Relaxed surfaces of YV6Ge6 (P6/mmm)

Miller indices refer to the conventional cell with roughly a = 5.2 Å, c = 8.4 Å. A slab's termination, or an adsorbate's site, needn't be the most stable one. Unless it was free, the lattice is the bulk crystal's, which may come from another functional.

A (10-11) slab (18 Ge, 18 V and 3 Y atoms), relaxed in r2SCAN:
39
Lattice="5.2248 0 0 2.6124 9.5665 0 0 0 25.9888" pbc="T T F"
Ge 2.612 8.112 7.617
Ge 5.225 4.914 7.805
V 2.612 5.465 8.044
V 1.267 0.679 8.132
V 3.958 0.679 8.132
Ge 2.612 2.917 8.288
Y 5.225 7.516 8.938
Ge 5.225 2.328 9.614
V 1.339 4.502 9.966
V 3.886 4.502 9.966
V 2.612 9.334 9.991
Ge 2.612 6.744 10.31
Ge 2.612 0.4 10.433
Ge 2.612 2.752 11.619
Ge 5.225 5.998 11.642
V 5.225 3.421 11.986
V 3.924 8.201 12.03
V 6.525 8.201 12.03
Ge 5.225 0.844 12.343
Y 2.612 5.286 12.994
Ge 2.612 0.162 13.646
V 1.3 2.371 13.959
V 3.924 2.371 13.959
V 5.225 7.151 14.003
Ge 5.225 4.574 14.347
Ge 2.612 7.82 14.369
Ge 5.225 0.606 15.555
Ge 2.612 3.828 15.679
V 2.612 1.238 15.998
V 3.886 6.071 16.023
V 6.564 6.071 16.023
Ge 5.225 8.244 16.375
Y 5.225 3.056 17.051
Ge 2.612 7.655 17.701
V 1.346 0.327 17.856
V 3.879 0.327 17.856
V 2.612 5.107 17.945
Ge 5.225 5.658 18.183
Ge 2.612 2.46 18.371

A (10-10) slab (18 Ge, 18 V and 3 Y atoms), relaxed in r2SCAN with the first 13 atoms held:
39
Lattice="5.2248 0 0 0 8.4288 0 0 0 27.3662" pbc="T T F"
Y 2.612 0 12.175
V 0 2.12 12.175
Ge 2.612 2.871 12.175
Ge 2.612 5.558 12.175
V 0 6.308 12.175
Ge 0 0 13.683
Ge 0 4.214 13.683
V 1.306 2.12 14.437
V 3.919 2.12 14.437
V 1.306 6.308 14.437
V 3.919 6.308 14.437
Ge 2.612 0 15.191
Ge 2.612 4.214 15.191
Y 0 0 7.609
Ge 0 2.862 7.669
Ge 0 5.567 7.669
V 2.612 2.229 7.82
V 2.612 6.2 7.82
Ge 2.612 0 9.004
Ge 2.612 4.214 9.245
V 1.328 2.103 9.902
V 3.897 2.103 9.902
V 1.328 6.326 9.902
V 3.897 6.326 9.902
Ge 0 4.214 10.63
Ge 0 0 10.654
Y 0 0 16.676
Ge 0 2.896 16.651
Ge 0 5.533 16.651
V 2.612 2.129 16.759
V 2.612 6.299 16.759
Ge 2.612 0 18.354
Ge 2.612 4.214 18.405
V 1.202 2.103 18.876
V 4.022 2.103 18.876
V 1.202 6.326 18.876
V 4.022 6.326 18.876
Ge 0 4.214 19.525
Ge 0 0 19.631

A (0001) slab (12 Ge, 12 V and 2 Y atoms), relaxed in r2SCAN with the first 13 atoms held:
26
Lattice="5.2248 0 0 -2.6124 4.5248 0 0 0 30.8137" pbc="T T F"
Y 0 0 11.864
Ge 2.612 1.508 11.864
Ge 0 3.017 11.864
V 2.612 0 13.985
V -1.306 2.262 13.985
V 1.306 2.262 13.985
Ge 0 0 14.735
Ge 2.612 1.508 16.079
Ge 0 3.017 16.079
Ge 0 0 17.423
V 2.612 0 18.173
V -1.306 2.262 18.173
V 1.306 2.262 18.173
Ge 2.612 1.508 7.49
Ge 0 3.017 7.49
Ge 0 0 9.133
V 2.612 0 9.666
V -1.306 2.262 9.666
V 1.306 2.262 9.666
Y 0 0 20.268
Ge 2.612 1.508 20.308
Ge 0 3.017 20.308
V 2.612 0 22.414
V -1.306 2.262 22.414
V 1.306 2.262 22.414
Ge 0 0 23.12

A (11-20) slab (24 Ge, 24 V and 4 Y atoms), relaxed in r2SCAN:
52
Lattice="8.4288 0 0 0 9.0497 0 0 0 25.7496" pbc="T T F"
V 2.228 6.95 7.958
V 6.201 6.95 7.958
Ge 4.214 5.664 8.458
Ge 0 6.043 8.61
Y 0 0.016 8.933
Ge 0 2.998 9.057
Ge 4.214 3.125 9.139
V 2.052 4.525 9.058
V 6.376 4.525 9.058
Ge 2.868 9.045 9.084
Ge 5.561 9.045 9.084
V 2.127 2.267 10.241
V 6.302 2.267 10.241
V 2.107 6.724 10.205
V 6.322 6.724 10.205
Ge 0 1.519 11.549
Ge 0 7.561 11.548
V 2.111 0.01 11.611
V 6.318 0.01 11.611
Ge 4.214 1.488 11.622
Ge 2.903 4.515 11.566
Ge 5.526 4.515 11.566
Y 0 4.551 11.563
Ge 4.214 7.548 11.607
V 2.105 2.268 12.84
V 6.324 2.268 12.84
V 2.105 6.793 12.91
V 6.324 6.793 12.91
Ge 4.214 3.023 14.143
V 2.111 4.535 14.139
V 6.318 4.535 14.139
Ge 4.214 6.013 14.128
Y 0 0.026 14.187
Ge 0 3.036 14.202
Ge 0 6.044 14.201
Ge 2.903 9.04 14.183
Ge 5.526 9.04 14.183
V 2.107 2.199 15.544
V 6.322 2.199 15.544
V 2.127 6.792 15.509
V 6.302 6.792 15.509
Ge 4.214 7.65 16.61
V 2.052 0 16.692
V 6.376 0 16.692
Ge 2.868 4.52 16.665
Ge 5.561 4.52 16.665
Ge 0 7.523 16.693
Y 0 4.541 16.817
Ge 0 1.518 17.14
Ge 4.214 1.139 17.292
V 2.228 2.425 17.792
V 6.201 2.425 17.792

A (30-32) slab (48 Ge, 48 V and 8 Y atoms), relaxed in r2SCAN with the first 37 atoms held:
104
Lattice="5.2248 0 0 0 26.8569 0 0 0 26.6606" pbc="T T F"
Ge 0 18.574 11.457
Ge 0 1.935 11.91
Y 2.612 6.411 11.91
Ge 0 10.887 11.91
V 1.306 13.113 11.906
V 3.919 13.113 11.906
Ge 2.612 15.363 11.91
Ge 2.612 24.316 11.91
V 1.306 26.566 11.915
V 3.919 26.566 11.915
Ge 0 21.105 12.363
V 0 8.408 12.625
V 2.612 21.811 12.616
Ge 2.612 9.114 12.877
Ge 2.612 1.427 13.33
V 1.306 3.652 13.326
V 3.919 3.652 13.326
Ge 0 5.903 13.33
Ge 0 14.855 13.33
V 1.306 17.106 13.335
V 3.919 17.106 13.335
Ge 2.612 19.331 13.33
Y 0 23.808 13.33
Ge 2.612 11.644 13.783
V 0 12.351 14.036
V 2.612 25.804 14.045
Ge 0 26.51 14.298
V 1.306 21.049 14.746
V 3.919 21.049 14.746
Ge 2.612 5.395 14.75
V 1.306 7.645 14.755
V 3.919 7.645 14.755
Ge 0 9.871 14.75
Y 2.612 14.347 14.75
Ge 0 18.823 14.75
Ge 2.612 23.299 14.75
Ge 0 2.184 15.203
Ge 0 25.796 7.592
Y 0 7.874 7.723
V 1.295 1.113 7.77
V 3.93 1.113 7.77
Ge 2.612 3.353 7.856
Ge 2.612 22.643 8.256
V 0 23.247 8.414
V 2.612 9.923 8.567
Ge 0 10.549 8.614
Ge 0 3.039 8.843
Ge 2.612 7.435 8.96
Ge 2.612 16.34 8.997
Ge 0 20.762 9.029
Y 2.612 25.387 8.978
V 1.326 5.189 9.125
V 3.899 5.189 9.125
V 1.344 18.522 9.19
V 3.881 18.522 9.19
Ge 0 13.053 9.605
V 0 0.539 9.745
V 2.612 13.813 9.845
Ge 2.612 1.18 10.077
Y 0 15.851 10.382
Ge 2.612 20.378 10.414
Ge 0 24.856 10.449
Ge 0 6.922 10.506
V 1.328 9.152 10.497
V 3.897 9.152 10.497
Ge 2.612 11.392 10.538
V 1.274 22.584 10.464
V 3.951 22.584 10.464
Ge 2.612 3.713 10.956
V 0 4.411 11.151
V 2.612 17.894 11.168
V 2.612 2.862 15.491
V 0 16.343 15.512
Ge 2.612 17.065 15.679
Ge 2.612 9.372 16.099
Ge 2.612 0.38 16.244
V 1.335 11.599 16.165
V 3.89 11.599 16.165
Ge 0 22.762 16.209
V 1.274 25.032 16.196
V 3.951 25.032 16.196
Y 0 4.879 16.268
Ge 0 13.813 16.265
Ge 2.612 19.586 16.586
V 2.612 6.944 16.821
V 0 20.227 16.912
Ge 0 7.649 17.04
V 1.345 2.234 17.473
V 3.88 2.234 17.473
V 1.381 15.593 17.505
V 3.844 15.593 17.505
Ge 0 26.853 17.631
Ge 2.612 4.418 17.659
Ge 2.612 13.319 17.655
Y 2.612 22.232 17.679
Ge 0 17.729 17.789
Ge 0 10.366 17.989
V 2.612 10.839 18.067
V 0 24.371 18.247
Ge 2.612 24.975 18.404
Ge 2.612 17.442 18.802
V 1.283 19.651 18.894
V 3.942 19.651 18.894
Ge 0 21.827 19.072

A (30-31) slab (42 Ge, 42 V and 7 Y atoms), relaxed in r2SCAN:
91
Lattice="5.2248 0 0 2.6124 25.688 0 0 0 25.6929" pbc="T T F"
Ge 2.612 3.736 7.892
Ge 5.225 13.988 7.994
V 1.317 1.543 8.18
V 3.908 1.543 8.18
V 2.612 14.411 8.18
Ge 2.612 25.084 8.32
Y 5.225 16.755 8.357
Ge 2.612 7.986 8.479
Ge 5.225 3.627 8.938
V 1.408 5.768 8.858
V 3.817 5.768 8.858
V 2.612 18.768 8.979
Ge 5.225 19.456 8.959
Ge 2.612 12.121 9.065
Ge 5.225 21.955 9.487
V 1.377 9.939 9.599
V 3.848 9.939 9.599
V 2.612 22.748 9.596
Ge 5.225 7.77 9.68
Y 5.225 24.773 9.731
Ge 2.612 16.379 9.757
V 5.225 1.32 10.216
V 3.899 14.13 10.226
V 6.551 14.13 10.226
Ge 2.612 1.858 10.413
Ge 5.225 11.923 10.453
Ge 2.612 20.494 10.699
Ge 2.612 4.743 10.921
V 5.225 5.399 10.931
V 3.897 18.282 11.005
V 6.552 18.282 11.005
Ge 2.612 24.643 11.325
Y 2.612 7.546 11.398
Ge 5.225 16.073 11.363
V 5.225 9.582 11.661
V 3.891 22.438 11.729
V 6.558 22.438 11.729
Ge 2.612 10.373 11.891
Ge 5.225 3.085 12.097
Ge 5.225 20.24 12.093
Ge 2.612 12.968 12.313
V 5.225 13.696 12.438
V 1.314 0.893 12.497
V 3.911 0.893 12.497
Ge 5.225 7.233 12.842
Y 2.612 15.797 12.846
Ge 5.225 24.361 12.851
V 1.299 5.013 13.196
V 3.926 5.013 13.196
V 5.225 17.898 13.255
Ge 2.612 18.626 13.38
Ge 2.612 2.821 13.596
Ge 5.225 11.354 13.6
Ge 2.612 21.221 13.802
V 1.333 9.156 13.964
V 3.891 9.156 13.964
V 5.225 22.011 14.032
Ge 5.225 15.521 14.33
Y 2.612 24.048 14.295
Ge 2.612 6.951 14.368
V 3.897 13.312 14.688
V 6.552 13.312 14.688
V 2.612 0.507 14.762
Ge 5.225 1.163 14.772
Ge 2.612 11.1 14.994
Ge 5.225 19.671 15.24
Ge 5.225 4.048 15.28
V 2.612 4.586 15.477
V 3.899 17.463 15.467
V 6.551 17.463 15.467
Ge 2.612 15.214 15.936
Y 5.225 6.821 15.962
Ge 5.225 23.824 16.013
V 2.612 8.846 16.097
V 3.848 21.655 16.094
V 6.601 21.655 16.094
Ge 5.225 9.639 16.206
Ge 2.612 19.473 16.628
Ge 5.225 12.138 16.734
V 2.612 12.826 16.714
V 1.204 0.138 16.835
V 4.02 0.138 16.835
Ge 2.612 2.279 16.754
Ge 2.612 23.608 17.214
Y 5.225 14.839 17.336
Ge 2.612 6.51 17.373
V 1.296 4.363 17.513
V 3.929 4.363 17.513
V 2.612 17.183 17.513
Ge 5.225 17.606 17.699
Ge 5.225 2.17 17.801

A (21-33) slab (48 Ge, 48 V and 8 Y atoms), relaxed in r2SCAN:
104
Lattice="9.9168 0 0 -1.3764 13.7549 0 0 0 27.7035" pbc="T T F"
V 0.183 0.705 7.93
Ge 7.171 3.684 8.161
Ge 2.225 2.218 8.391
V 9.603 2.729 8.464
V 4.595 3.071 8.483
Y 7.086 0.753 8.689
Ge 3.369 5.255 8.878
Ge 0.798 13.026 8.882
Ge 5.779 11.598 9.136
V 8.839 5.272 9.215
V 3.208 12.29 9.199
V 8.213 12.41 9.173
Ge -0.362 9.997 9.25
Ge 5.779 8.453 9.642
V 3.971 0.914 9.817
Ge 0.768 7.001 9.858
V 3.256 7.675 9.852
V 8.212 7.742 9.902
Y 5.89 5.553 10.133
Ge 1.987 10.13 10.167
Ge 9.518 0.984 10.366
Ge 0.86 4.07 10.393
V 7.457 10.195 10.52
V 3.331 3.295 10.555
V 8.306 3.337 10.575
Ge 5.812 2.562 10.69
V 1.96 12.613 11.246
Ge 4.436 13.357 11.157
V 2.622 5.742 11.282
V 6.917 12.621 11.304
Ge -0.562 11.885 11.402
Y 4.441 10.365 11.577
Ge 1.995 1.184 11.658
Ge 8.238 5.772 11.74
V 1.946 8.114 11.946
Ge -0.559 8.864 11.884
V 6.929 8.125 12.011
V 7.555 1.26 12.089
Ge 4.447 7.395 12.113
Ge 4.415 4.42 12.631
V 1.225 10.544 12.73
V 1.912 3.659 12.755
V 6.877 3.665 12.795
Ge 9.351 2.922 12.899
Y 4.425 1.427 13.148
Ge 0.598 6.018 13.054
Ge 6.855 10.611 13.164
Ge 7.981 13.7 13.39
V 6.207 6.08 13.502
V 0.546 12.943 13.492
V 5.499 12.956 13.523
Ge 3.032 12.183 13.632
Ge 3.038 9.263 14.072
V 1.239 1.612 14.202
V 0.57 8.49 14.181
V 5.524 8.503 14.212
Ge 8.005 7.747 14.313
Ge -0.785 10.835 14.539
Ge 6.848 1.674 14.65
Y 3.021 6.265 14.555
Ge 8.012 4.77 14.804
V 0.569 4.027 14.909
V 5.534 4.033 14.948
V 4.845 10.902 14.973
Ge 3.031 3.271 15.072
Ge 2.999 0.296 15.591
V -0.109 6.432 15.615
V -0.859 13.321 15.693
Ge 6.629 12.582 15.82
V 4.123 13.333 15.758
Ge 9.125 1.919 15.963
Ge 5.451 6.507 16.046
Y 1.628 11.081 16.127
Ge 6.632 9.561 16.301
V 4.824 1.95 16.422
V -0.847 8.825 16.4
Ge 1.634 8.089 16.547
V 4.11 8.833 16.457
Ge 1.634 5.129 17.013
V 4.115 4.396 17.149
V 9.057 4.354 17.129
V 8.53 11.252 17.184
Ge 6.586 3.622 17.31
Ge 7.845 6.707 17.338
Ge 4.083 11.316 17.536
Y 1.556 2.139 17.571
Ge 6.678 0.691 17.845
V 7.775 13.704 17.802
V 4.19 0.016 17.851
V 3.476 6.777 17.886
Ge 0.29 12.993 18.061
V 8.524 2.42 18.489
V 7.773 9.037 18.531
V 2.862 9.156 18.504
Ge 6.432 11.449 18.453
Ge 0.291 9.849 18.568
Ge 4.077 2.436 18.826
Ge 5.271 8.42 18.822
Y 0.36 6.938 19.014
V 2.851 4.62 19.22
V 7.76 4.963 19.239
Ge 5.221 5.473 19.313
Ge 0.275 4.008 19.542
V 7.263 6.986 19.774

A (30-32) slab (48 Ge, 48 V and 8 Y atoms), relaxed in r2SCAN with the first 39 atoms held:
104
Lattice="5.2248 0 0 0 26.8569 0 0 0 27.6278" pbc="T T F"
Ge 2.612 3.708 11.91
V 0 4.415 12.163
V 2.612 17.868 12.172
Ge 0 18.574 12.425
Ge 0 1.935 12.877
Y 2.612 6.411 12.877
Ge 0 10.887 12.877
V 1.306 13.113 12.873
V 3.919 13.113 12.873
Ge 2.612 15.363 12.877
Ge 2.612 24.316 12.877
V 1.306 26.566 12.882
V 3.919 26.566 12.882
Ge 0 21.105 13.33
V 0 8.408 13.592
V 2.612 21.811 13.583
Ge 2.612 9.114 13.845
Ge 2.612 1.427 14.298
V 1.306 3.652 14.293
V 3.919 3.652 14.293
Ge 0 5.903 14.298
Ge 0 14.855 14.298
V 1.306 17.106 14.302
V 3.919 17.106 14.302
Ge 2.612 19.331 14.298
Y 0 23.808 14.298
Ge 2.612 11.644 14.75
V 0 12.351 15.003
V 2.612 25.804 15.012
Ge 0 26.51 15.265
Ge 2.612 5.395 15.718
V 1.306 7.645 15.722
V 3.919 7.645 15.722
Ge 0 9.871 15.718
Y 2.612 14.347 15.718
Ge 0 18.823 15.718
V 1.306 21.049 15.713
V 3.919 21.049 15.713
Ge 2.612 23.299 15.718
Ge 0 5.398 7.779
V 2.612 5.768 8.045
Ge 2.612 3.336 8.595
Y 0 8.075 8.595
Ge 0 25.788 8.559
V 1.259 1.122 8.744
V 3.966 1.122 8.744
Ge 2.612 22.649 9.229
V 0 23.239 9.387
V 2.612 9.978 9.533
Ge 0 10.659 9.619
Ge 2.612 7.477 9.91
Ge 0 2.969 9.981
V 1.331 5.173 10.006
V 3.894 5.173 10.006
Ge 2.612 16.342 9.971
Ge 0 20.756 9.999
Y 2.612 25.397 9.959
V 1.347 18.518 10.169
V 3.878 18.518 10.169
Ge 0 13.08 10.577
V 0 0.502 10.718
V 2.612 13.82 10.821
Ge 2.612 1.198 11.057
Ge 0 6.918 11.435
V 1.329 9.161 11.445
V 3.896 9.161 11.445
Y 0 15.854 11.358
Ge 2.612 20.366 11.397
V 1.276 22.577 11.433
V 3.949 22.577 11.433
Ge 0 24.846 11.426
Ge 2.612 11.403 11.511
Ge 0 2.154 16.115
V 2.612 2.856 16.453
V 0 16.333 16.492
Ge 2.612 17.08 16.643
V 1.381 11.629 17.032
V 3.844 11.629 17.032
Ge 2.612 0.378 17.199
Y 0 4.808 17.207
Ge 2.612 9.392 17.17
Ge 0 22.762 17.176
V 1.274 25.031 17.163
V 3.951 25.031 17.163
Ge 0 13.781 17.313
Ge 2.612 19.58 17.55
V 2.612 6.95 17.79
Ge 0 7.545 17.934
V 0 20.229 17.881
V 1.347 2.225 18.43
V 3.878 2.225 18.43
Ge 2.612 13.355 18.482
V 1.412 15.612 18.479
V 3.813 15.612 18.479
Ge 2.612 4.415 18.611
Y 2.612 22.229 18.646
Ge 0 26.849 18.593
Ge 0 17.736 18.756
V 0 24.371 19.218
Ge 2.612 24.972 19.366
Ge 2.612 17.451 19.793
V 1.285 19.658 19.864
V 3.94 19.658 19.864
Ge 0 21.834 20.037

A (10-13) slab (30 Ge, 30 V and 5 Y atoms), relaxed in r2SCAN:
65
Lattice="5.2248 0 0 2.6124 15.9785 0 0 0 29.7249" pbc="T T F"
Ge 5.225 2.489 7.832
V 2.612 3.021 8.392
Ge 2.612 5.577 9.215
V 1.331 1.362 9.598
V 3.893 1.362 9.598
Ge 2.612 12.845 9.664
Y 5.225 4.425 10.036
Ge 5.225 15.156 10.185
Ge 5.225 11.762 10.413
V 1.325 7.24 10.663
V 3.899 7.24 10.663
V 2.612 15.391 10.691
Ge 2.612 3.166 10.942
Ge 5.225 1.836 11.757
Ge 5.225 9.248 11.844
V 2.612 5.583 11.88
V 3.909 13.53 11.853
V 6.54 13.53 11.853
Ge 5.225 5.89 12.538
Ge 2.612 11.353 12.526
Y 2.612 0.632 12.62
Ge 2.612 8.008 12.73
V 5.225 11.598 13.009
V 1.301 3.586 13.135
V 3.924 3.586 13.135
Ge 2.612 15.295 13.329
V 3.914 9.719 14.137
V 6.536 9.719 14.137
Ge 5.225 14.017 14.096
V 5.225 1.711 14.376
Ge 2.612 5.369 14.449
Ge 5.225 7.374 14.693
Y 2.612 12.737 14.862
Ge 2.612 2.12 15.032
Ge 5.225 4.125 15.276
V 2.612 7.783 15.348
Ge 5.225 11.456 15.629
V 3.914 15.754 15.588
V 6.536 15.754 15.588
Ge 2.612 10.179 16.396
V 1.312 5.908 16.59
V 3.913 5.908 16.59
V 5.225 13.875 16.716
Ge 5.225 1.487 16.995
Y 5.225 8.863 17.105
Ge 2.612 3.605 17.187
Ge 2.612 14.12 17.199
V 5.225 3.912 17.845
Ge 2.612 0.246 17.881
V 3.909 11.943 17.872
V 6.54 11.943 17.872
Ge 2.612 7.659 17.968
Ge 5.225 6.329 18.783
V 2.612 10.082 19.034
V 1.287 2.255 19.062
V 3.938 2.255 19.062
Ge 5.225 13.711 19.312
Ge 5.225 10.317 19.54
Y 2.612 5.07 19.689
V 3.944 8.133 20.127
V 6.506 8.133 20.127
Ge 2.612 12.628 20.061
Ge 5.225 3.918 20.51
V 5.225 6.474 21.333
Ge 2.612 7.005 21.893

A (30-31) slab (42 Ge, 42 V and 7 Y atoms), relaxed in r2SCAN with the first 35 atoms held:
91
Lattice="5.2248 0 0 2.6124 25.688 0 0 0 26.4352" pbc="T T F"
Ge 5.225 3.617 11.362
Ge 2.612 12.18 11.362
Ge 5.225 22.065 11.598
V 1.306 9.986 11.735
V 3.919 9.986 11.735
V 2.612 22.804 11.731
Ge 5.225 7.766 12.104
Ge 2.612 16.328 12.104
Y 5.225 24.891 12.104
V 5.225 1.29 12.478
V 3.919 14.108 12.473
V 6.531 14.108 12.473
Ge 2.612 2.029 12.61
Ge 5.225 11.914 12.846
Ge 2.612 20.477 12.846
Ge 2.612 4.674 13.083
V 5.225 5.413 13.215
V 3.919 18.283 13.22
V 6.531 18.283 13.22
Y 2.612 7.5 13.589
Ge 5.225 16.063 13.589
Ge 2.612 24.625 13.589
V 5.225 9.587 13.962
V 3.919 22.405 13.958
V 6.531 22.405 13.958
Ge 2.612 10.326 14.094
Ge 5.225 3.086 14.331
Ge 5.225 20.211 14.331
Ge 2.612 12.971 14.568
V 1.306 0.892 14.705
V 3.919 0.892 14.705
V 5.225 13.71 14.7
Ge 5.225 7.234 15.073
Y 2.612 15.797 15.073
Ge 5.225 24.36 15.073
Y 2.612 25.65 7.734
V 2.612 2.113 8.23
Ge 5.225 2.76 8.172
Ge 5.225 21.19 8.645
Ge 5.225 5.457 8.663
V 2.612 6.056 8.918
V 3.918 18.964 8.915
V 6.532 18.964 8.915
Ge 5.225 25.405 9.018
Y 5.225 8.288 9.103
Ge 2.612 16.802 9.069
V 3.936 23.216 9.573
V 6.513 23.216 9.573
V 2.612 10.427 9.694
Ge 5.225 11.076 9.65
Ge 2.612 21.044 9.668
Ge 2.612 3.851 9.979
Ge 5.225 13.654 10.214
V 1.324 1.664 10.258
V 3.901 1.664 10.258
V 2.612 14.462 10.327
Ge 2.612 8.048 10.489
Y 5.225 16.522 10.502
Ge 2.612 25.158 10.634
V 1.324 5.822 10.987
V 3.901 5.822 10.987
V 2.612 18.716 10.953
Ge 5.225 19.339 11.159
V 1.332 5.033 15.432
V 3.893 5.033 15.432
V 5.225 17.897 15.501
Ge 2.612 18.624 15.52
Ge 2.612 2.83 15.729
Ge 2.612 21.36 16.021
V 1.358 9.154 16.09
V 3.867 9.154 16.09
Ge 5.225 11.338 16.054
V 5.225 21.981 16.225
Ge 2.612 6.957 16.617
Ge 5.225 15.519 16.726
Y 2.612 24.164 16.672
V 2.612 0.561 16.852
V 1.384 13.352 16.852
V 3.841 13.352 16.852
Ge 5.225 1.328 16.955
Ge 2.612 11.145 17.071
Ge 5.225 4.089 17.436
V 2.612 4.593 17.44
Ge 5.225 19.667 17.494
V 3.815 17.522 17.58
V 6.635 17.522 17.58
Ge 2.612 15.298 17.971
Ge 5.225 23.911 18.1
V 3.923 21.751 18.267
V 6.527 21.751 18.267
Ge 2.612 19.558 18.553

A (20-21) slab (30 Ge, 30 V and 5 Y atoms), relaxed in r2SCAN with the first 26 atoms held:
65
Lattice="5.2248 0 0 2.6124 17.4543 0 0 0 25.8612" pbc="T T F"
Ge 2.612 7.75 11.292
Ge 5.225 13.509 11.276
V 1.306 5.506 11.47
V 3.919 5.506 11.47
V 2.612 14.233 11.47
Ge 5.225 3.288 11.656
Y 5.225 16.281 12.02
Ge 2.612 11.82 12.384
V 5.225 0.875 12.57
V 3.919 9.602 12.57
V 6.531 9.602 12.57
Ge 5.225 7.359 12.748
Ge 2.612 1.599 12.764
Ge 2.612 4.195 13.461
Ge 2.612 15.89 13.477
V 5.225 4.92 13.656
V 3.919 13.647 13.656
V 6.531 13.647 13.656
Ge 5.225 11.429 13.841
Y 2.612 6.968 14.205
Ge 5.225 2.506 14.569
V 1.306 0.288 14.755
V 3.919 0.288 14.755
V 5.225 9.016 14.755
Ge 2.612 9.74 14.949
Ge 5.225 15.499 14.934
Y 2.612 17.392 7.731
Ge 2.612 8.47 8.307
V 3.918 10.638 8.339
V 6.531 10.638 8.339
Ge 5.225 12.881 8.263
V 2.612 2.042 8.406
Ge 5.225 2.674 8.401
Ge 5.225 17.049 8.995
Ge 5.225 5.225 9.179
Ge 2.612 12.649 9.269
V 2.612 6.025 9.359
V 3.936 14.823 9.357
V 6.514 14.823 9.357
Y 5.225 8.062 9.701
Ge 2.612 3.672 10.248
V 2.612 10.224 10.342
V 1.328 1.436 10.391
V 3.896 1.436 10.391
Ge 5.225 10.812 10.603
Ge 2.612 16.671 10.58
Ge 2.612 12.418 15.622
V 1.335 4.348 15.838
V 3.889 4.348 15.838
Ge 5.225 6.564 15.757
Ge 2.612 2.125 15.949
V 5.225 13.024 15.879
Y 2.612 15.157 16.509
V 1.373 8.437 16.846
V 3.852 8.437 16.846
Ge 5.225 10.596 16.94
V 5.225 17.223 16.866
Ge 5.225 0.52 17.038
Ge 2.612 6.186 17.183
Ge 5.225 3.231 17.74
V 2.612 3.747 17.794
V 3.933 12.609 17.891
V 6.517 12.609 17.891
Ge 5.225 14.78 17.917
Ge 2.612 10.393 17.968

A (11-22) slab (30 Ge, 30 V and 5 Y atoms), relaxed in r2SCAN:
65
Lattice="9.0497 0 0 0 9.9168 0 0 0 26.3881" pbc="T T F"
V 0 0.207 7.882
Ge 4.525 1.018 8.545
Ge 1.465 2.193 8.662
Ge 7.584 2.193 8.662
Y 0 7.064 8.66
Ge 2.933 7.172 8.656
Ge 6.117 7.172 8.656
V 2.099 9.603 8.825
V 6.951 9.603 8.825
V 2.24 4.598 8.86
V 6.809 4.598 8.86
Ge 4.525 3.352 9.502
V 4.525 8.842 9.816
V 0 3.986 9.858
Ge 0 9.475 10.326
V 2.255 3.331 10.928
V 6.795 3.331 10.928
Y 4.525 5.827 10.895
Ge 2.994 0.81 10.958
Ge 6.055 0.81 10.958
Ge 1.498 5.817 10.962
Ge 7.551 5.817 10.962
V 2.252 8.292 10.97
V 6.798 8.292 10.97
Ge 0 2.02 11.701
V 4.525 2.598 12.075
V 0 7.573 12.136
Ge 4.525 8.239 12.499
V 2.272 1.928 13.18
V 6.777 1.928 13.18
Y 0 4.411 13.194
Ge 3.049 4.411 13.194
Ge 6.001 4.411 13.194
V 2.272 6.894 13.208
V 6.777 6.894 13.208
Ge 1.52 9.37 13.194
Ge 7.53 9.37 13.194
Ge 4.525 0.584 13.889
V 0 1.25 14.252
V 4.525 6.225 14.313
Ge 0 6.802 14.688
V 2.252 0.53 15.418
V 6.798 0.53 15.418
Ge 1.498 3.006 15.426
Ge 7.551 3.006 15.426
Ge 2.994 8.013 15.431
Ge 6.055 8.013 15.431
Y 4.525 2.995 15.493
V 2.255 5.492 15.46
V 6.795 5.492 15.46
Ge 0 9.264 16.062
V 0 4.837 16.53
V 4.525 9.897 16.572
Ge 4.525 5.47 16.886
V 2.24 4.225 17.529
V 6.809 4.225 17.529
V 2.099 9.136 17.563
V 6.951 9.136 17.563
Ge 2.933 1.65 17.732
Ge 6.117 1.65 17.732
Y 0 1.758 17.728
Ge 1.465 6.63 17.726
Ge 7.584 6.63 17.726
Ge 4.525 7.804 17.843
V 0 8.615 18.506
